Relaxed structures: I41/amd Sn(110) on P63/mcm Y5Ge3(10-10)

4 cells of Sn(110) on 1 of Y5Ge3(10-10), with [001] along [0001]; the film is strained by +2.7% and +0.7% in the plane and −1.1% along its normal. The learned potential PET-MAD placed the film on the substrate, for up to three pairs of terminations. DFT then relaxed up to 6 Å on each side of the interface, with the rest of the substrate held and the rest of the film rigid, and the same atoms of each slab alone.

The interface (12 Ge, 24 Sn and 20 Y atoms), relaxed in r2SCAN+rVV10:
56
Lattice="6.4154 0 0 0 8.4734 0 0 0 38.4" pbc="T T F"
Y 1.588 2.394 6.816
Y 4.815 6.081 6.82
Ge 4.81 3.244 7.023
Ge 1.603 5.221 7.028
Y 4.808 1.028 8.653
Y 1.602 7.441 8.658
Y 0.001 4.231 9.377
Y 3.21 4.238 9.373
Ge 1.612 1.65 9.668
Ge 4.816 6.821 9.671
Ge 4.813 2.555 11.346
Ge 1.607 5.917 11.347
Y 0 0 11.77
Y 3.208 0 11.77
Y 1.604 3.208 12.434
Y 4.811 5.266 12.434
Ge 1.604 0.904 14.216
Y 4.811 2.179 14.216
Y 1.604 6.295 14.216
Ge 4.811 7.57 14.216
Y 1.595 3.205 15.981
Y 4.837 5.271 15.984
Y 6.412 0.014 16.672
Y 3.207 8.463 16.66
Ge 4.829 2.54 17.105
Ge 1.556 5.933 17.101
Ge 1.661 1.64 18.547
Ge 4.774 6.839 18.549
Y 3.205 4.254 18.935
Y 6.415 4.215 19.043
Y 1.65 7.518 19.917
Y 4.731 0.945 19.953
Sn 1.292 2.104 21.237
Sn 5.186 6.351 21.227
Sn 4.524 3.437 21.616
Sn 1.884 5.065 21.628
Sn 3.144 8.386 22.921
Sn 6.328 0.014 23.332
Sn 1.455 4.198 24.268
Sn 4.819 4.226 24.288
Sn 2.777 1.804 25.412
Sn 3.495 6.598 25.469
Sn 5.892 1.894 25.707
Sn 0.381 6.56 25.672
Sn 3.126 4.228 27.716
Sn 6.333 4.228 27.716
Sn 1.522 8.465 27.716
Sn 4.729 8.465 27.716
Sn 0.719 2.113 29.816
Sn 3.926 2.113 29.816
Sn 2.323 6.349 29.816
Sn 5.53 6.349 29.816
Sn 1.556 4.215 31.756
Sn 4.764 4.215 31.756
Sn 3.16 8.451 31.756
Sn 6.368 8.451 31.756

The slab of P63/mcm Y5Ge3(10-10) alone (12 Ge and 20 Y atoms), relaxed in r2SCAN+rVV10:
32
Lattice="6.4154 0 0 0 8.4734 0 0 0 25.92" pbc="T T F"
Y 1.588 2.394 6.554
Y 4.815 6.081 6.558
Ge 4.81 3.244 6.762
Ge 1.603 5.221 6.766
Y 4.808 1.028 8.392
Y 1.602 7.441 8.397
Y 0.001 4.231 9.115
Y 3.21 4.238 9.111
Ge 1.612 1.65 9.407
Ge 4.816 6.821 9.409
Ge 4.813 2.555 11.085
Ge 1.607 5.917 11.086
Y 0 0 11.509
Y 3.208 0 11.509
Y 1.604 3.208 12.172
Y 4.811 5.266 12.172
Ge 1.604 0.904 13.955
Y 4.811 2.179 13.955
Y 1.604 6.295 13.955
Ge 4.811 7.57 13.955
Y 1.62 3.187 15.777
Y 4.829 5.286 15.776
Y 6.409 0.024 16.425
Y 3.201 8.45 16.425
Ge 4.787 2.583 16.805
Ge 1.578 5.891 16.805
Ge 1.628 1.608 18.593
Ge 4.836 6.866 18.593
Y 0.002 4.192 18.852
Y 3.21 4.282 18.852
Y 4.752 1.135 19.383
Y 1.544 7.339 19.383

The strained slab of I41/amd Sn(110) alone (24 Sn atoms), relaxed in r2SCAN+rVV10:
24
Lattice="6.4154 0 0 0 8.4734 0 0 0 24" pbc="T T F"
Sn 1.422 1.746 6.856
Sn 4.63 1.746 6.856
Sn 3.027 5.982 6.857
Sn 6.234 5.983 6.857
Sn 1.527 4.085 8.727
Sn 4.735 4.085 8.727
Sn 3.13 8.322 8.726
Sn 6.337 8.322 8.727
Sn 2.711 1.938 11
Sn 5.919 1.938 11
Sn 1.108 6.174 11
Sn 4.315 6.174 11
Sn 3.118 4.205 12.996
Sn 6.325 4.205 12.996
Sn 1.514 8.441 12.996
Sn 4.721 8.441 12.996
Sn 0.711 2.089 15.095
Sn 3.918 2.089 15.095
Sn 2.315 6.326 15.095
Sn 5.522 6.326 15.095
Sn 1.548 4.191 17.035
Sn 4.756 4.191 17.035
Sn 3.152 8.428 17.035
Sn 6.36 8.428 17.035

The interface (12 Ge, 24 Sn and 20 Y atoms), relaxed in r2SCAN+rVV10:
56
Lattice="6.4154 0 0 0 8.4734 0 0 0 38.4" pbc="T T F"
Y 4.81 1.106 6.985
Y 1.603 7.368 6.985
Y 0.002 4.241 7.57
Y 3.214 4.233 7.562
Ge 1.611 1.63 7.81
Ge 4.812 6.837 7.814
Ge 4.815 2.569 9.522
Ge 1.613 5.903 9.523
Y 3.21 0.003 9.946
Y 0.001 8.472 9.947
Y 1.602 3.213 10.617
Y 4.809 5.261 10.615
Ge 1.604 0.904 12.387
Y 4.811 2.179 12.387
Y 1.604 6.295 12.387
Ge 4.811 7.57 12.387
Y 1.604 3.208 14.17
Y 4.811 5.266 14.17
Y 0 0 14.834
Y 3.208 0 14.834
Ge 4.824 2.541 15.264
Ge 1.617 5.935 15.264
Ge 1.597 1.669 16.874
Ge 4.807 6.809 16.874
Y 3.217 4.216 17.177
Y 0.012 4.267 17.178
Y 4.818 0.93 18.006
Y 1.61 7.551 18.014
Ge 4.835 3.256 19.388
Ge 1.647 5.229 19.404
Y 1.494 2.416 19.831
Y 4.718 6.07 19.835
Sn 3.243 0.121 20.84
Sn 0.046 8.363 20.854
Sn 5.21 3.83 21.971
Sn 1.997 4.599 22.001
Sn 3.08 2 23.219
Sn 6.189 6.425 23.203
Sn 0.069 1.602 23.302
Sn 3.204 6.865 23.277
Sn 0.127 4.233 25.502
Sn 3.292 4.247 25.535
Sn 5.201 0.022 25.557
Sn 1.934 8.378 25.554
Sn 2.845 2.04 27.527
Sn 6.053 2.04 27.527
Sn 1.241 6.277 27.527
Sn 4.449 6.277 27.527
Sn 2.042 4.161 29.627
Sn 5.25 4.161 29.627
Sn 0.438 8.398 29.627
Sn 3.646 8.398 29.627
Sn 1.276 2.026 31.566
Sn 4.484 2.026 31.566
Sn 2.88 6.263 31.566
Sn 6.087 6.263 31.566

The slab of P63/mcm Y5Ge3(10-10) alone (12 Ge and 20 Y atoms), relaxed in r2SCAN+rVV10:
32
Lattice="6.4154 0 0 0 8.4734 0 0 0 25.92" pbc="T T F"
Y 4.81 1.106 6.558
Y 1.603 7.368 6.558
Y 0.002 4.241 7.143
Y 3.214 4.233 7.135
Ge 1.611 1.63 7.383
Ge 4.812 6.837 7.386
Ge 4.815 2.569 9.094
Ge 1.613 5.903 9.095
Y 3.21 0.003 9.519
Y 0.001 8.472 9.52
Y 1.602 3.213 10.189
Y 4.809 5.261 10.188
Ge 1.604 0.904 11.96
Y 4.811 2.179 11.96
Y 1.604 6.295 11.96
Ge 4.811 7.57 11.96
Y 1.604 3.208 13.743
Y 4.811 5.266 13.743
Y 0 0 14.406
Y 3.208 0 14.406
Ge 4.809 2.566 14.823
Ge 1.603 5.908 14.823
Ge 1.603 1.65 16.53
Ge 4.811 6.824 16.53
Y 3.207 4.238 16.814
Y 6.415 4.236 16.811
Y 4.809 1.046 17.479
Y 1.601 7.428 17.479
Ge 4.811 3.232 19.15
Ge 1.601 5.243 19.15
Y 1.595 2.445 19.397
Y 4.814 6.03 19.398

The interface (12 Ge, 24 Sn and 20 Y atoms), relaxed in r2SCAN+rVV10:
56
Lattice="6.4154 0 0 0 8.4734 0 0 0 38.4" pbc="T T F"
Ge 4.82 2.413 6.689
Ge 1.617 6.055 6.691
Y 3.206 0.006 7.09
Y 6.414 8.466 7.091
Y 1.584 3.263 7.515
Y 4.79 5.208 7.514
Ge 1.603 0.961 9.482
Y 4.806 2.175 9.502
Y 1.598 6.294 9.502
Ge 4.808 7.51 9.481
Y 1.599 3.218 11.257
Y 4.81 5.255 11.255
Y 0 0 11.925
Y 3.208 0 11.925
Ge 4.811 2.57 12.365
Ge 1.604 5.903 12.365
Ge 1.604 1.667 13.931
Ge 4.811 6.807 13.931
Y 0 4.237 14.371
Y 3.208 4.237 14.371
Y 4.803 1.041 15.034
Y 1.62 7.435 15.054
Y 1.57 2.064 16.762
Ge 4.847 3.31 16.815
Ge 1.538 5.172 16.828
Y 4.863 6.412 16.808
Y 4.745 1.034 18.722
Y 1.558 7.418 18.858
Y 3.206 4.289 19.14
Y 6.39 4.185 19.363
Ge 1.702 1.788 19.492
Ge 4.854 6.763 19.545
Sn 6.358 1.205 21.543
Sn 3.325 1.225 21.646
Sn 1.682 5.607 21.576
Sn 4.579 5.277 21.836
Sn 0.317 3.606 23.31
Sn 1.589 7.885 23.333
Sn 4.935 7.281 23.944
Sn 3.411 3.133 23.952
Sn 4.812 1.234 25.778
Sn 1.44 1.325 25.762
Sn 0.055 5.48 25.777
Sn 3.058 5.551 25.768
Sn 2.26 3.438 27.817
Sn 5.468 3.438 27.817
Sn 0.656 7.675 27.817
Sn 3.864 7.675 27.817
Sn 3.061 1.323 29.916
Sn 6.269 1.323 29.916
Sn 1.458 5.56 29.916
Sn 4.665 5.56 29.916
Sn 0.691 3.425 31.856
Sn 3.899 3.425 31.856
Sn 2.295 7.662 31.856
Sn 5.503 7.662 31.856

The slab of P63/mcm Y5Ge3(10-10) alone (12 Ge and 20 Y atoms), relaxed in r2SCAN+rVV10:
32
Lattice="6.4154 0 0 0 8.4734 0 0 0 26.88" pbc="T T F"
Ge 4.82 2.413 6.978
Ge 1.617 6.055 6.98
Y 3.206 0.006 7.378
Y 6.414 8.466 7.38
Y 1.584 3.263 7.804
Y 4.79 5.208 7.803
Ge 1.603 0.961 9.771
Y 4.806 2.175 9.791
Y 1.598 6.294 9.791
Ge 4.808 7.51 9.77
Y 1.599 3.218 11.545
Y 4.81 5.255 11.543
Y 0 0 12.214
Y 3.208 0 12.214
Ge 4.811 2.57 12.654
Ge 1.604 5.903 12.654
Ge 1.604 1.667 14.219
Ge 4.811 6.807 14.219
Y 0 4.237 14.66
Y 3.208 4.237 14.66
Y 4.821 1.038 15.344
Y 1.614 7.436 15.344
Y 1.599 2.036 17.1
Ge 4.791 3.298 17.088
Ge 1.583 5.176 17.088
Y 4.81 6.438 17.1
Y 4.641 0.981 19.064
Y 1.433 7.494 19.064
Y 0.02 4.142 19.462
Y 3.227 4.333 19.462
Ge 1.773 1.839 19.916
Ge 4.981 6.637 19.916
